Relaxed crystal structures

Ca2Cd3Zn (P63/mmc), relaxed in r2SCAN:
{"group": "P6_3/mmc", "cell": {"a": 5.919, "c": 9.323}, "sites": [["Ca", "4f", "1/3", "2/3", 0.0579], ["Zn", "2a", 0, 0, 0], ["Cd", "6h", 0.8331, 0.6662, 0.25]]}

Ca3ZnAlAs4 (C2), relaxed in r2SCAN:
{"group": "C2", "cell": {"a": 13.064, "b": 10.133, "c": 6.507, "beta": 88.21}, "sites": [["Ca", "4c", 0.1218, 0.103, 0.2758], ["Ca", "4c", 0.8771, 0.8475, 0.2179], ["Ca", "2a", 0, 0.3771, 0], ["Ca", "2b", 0, 0.5755, 0.5], ["Al", "4c", 0.2074, 0.3469, 0.666], ["Zn", "4c", 0.7936, 0.602, 0.8342], ["As", "4c", 0.1079, 0.1466, 0.7733], ["As", "4c", 0.8916, 0.8071, 0.7217], ["As", "4c", 0.1549, 0.3864, 0.3113], ["As", "4c", 0.8451, 0.5599, 0.1901]]}

CaCdZn (P63/mmc), relaxed in r2SCAN:
{"group": "P6_3/mmc", "cell": {"a": 4.726, "c": 7.333}, "sites": [["Ca", "2a", 0, 0, 0], ["Zn", "2c", "1/3", "2/3", 0.25], ["Cd", "2d", "1/3", "2/3", 0.75]]}

CaHgZn (P63/mmc), relaxed in r2SCAN:
{"group": "P6_3/mmc", "cell": {"a": 4.673, "c": 7.32}, "sites": [["Ca", "2a", 0, 0, 0], ["Zn", "2c", "1/3", "2/3", 0.25], ["Hg", "2d", "1/3", "2/3", 0.75]]}

CaCdZn (Pnma), relaxed in r2SCAN:
{"group": "Pnma", "cell": {"a": 7.485, "b": 4.724, "c": 7.932}, "sites": [["Ca", "4c", 0.0057, 0.25, 0.7007], ["Cd", "4c", 0.1868, 0.25, 0.0816], ["Zn", "4c", 0.3003, 0.25, 0.4101]]}

Ca2Cd3Zn (R-3m), relaxed in r2SCAN:
{"group": "R-3m", "cell": {"a": 5.897, "c": 14.191}, "sites": [["Ca", "6c", 0, 0, 0.3739], ["Zn", "3a", 0, 0, 0], ["Cd", "9d", 0.5, 0, 0.5]]}

BaCa2Cd4Zn2 (Imma), relaxed in r2SCAN:
{"group": "Imma", "cell": {"a": 14.791, "b": 7.869, "c": 8.11}, "sites": [["Ba", "4e", 0, 0.25, 0.5853], ["Ca", "8i", 0.3282, 0.25, 0.5378], ["Zn", "8h", 0, 0.082, 0.1368], ["Cd", "16j", 0.3366, 0.0584, 0.1746]]}

BaCa2Cd5Zn (C2/m), relaxed in r2SCAN:
{"group": "I2/m", "cell": {"a": 8.266, "b": 14.968, "c": 7.898, "beta": 89.7}, "sites": [["Ba", "4i", 0.5769, 0, 0.2518], ["Ca", "8j", 0.5382, 0.3271, 0.2522], ["Zn", "4i", 0.1404, 0, 0.0582], ["Cd", "4i", 0.151, 0, 0.4111], ["Cd", "8j", 0.1712, 0.3302, 0.0555], ["Cd", "8j", 0.1735, 0.3384, 0.4429]]}
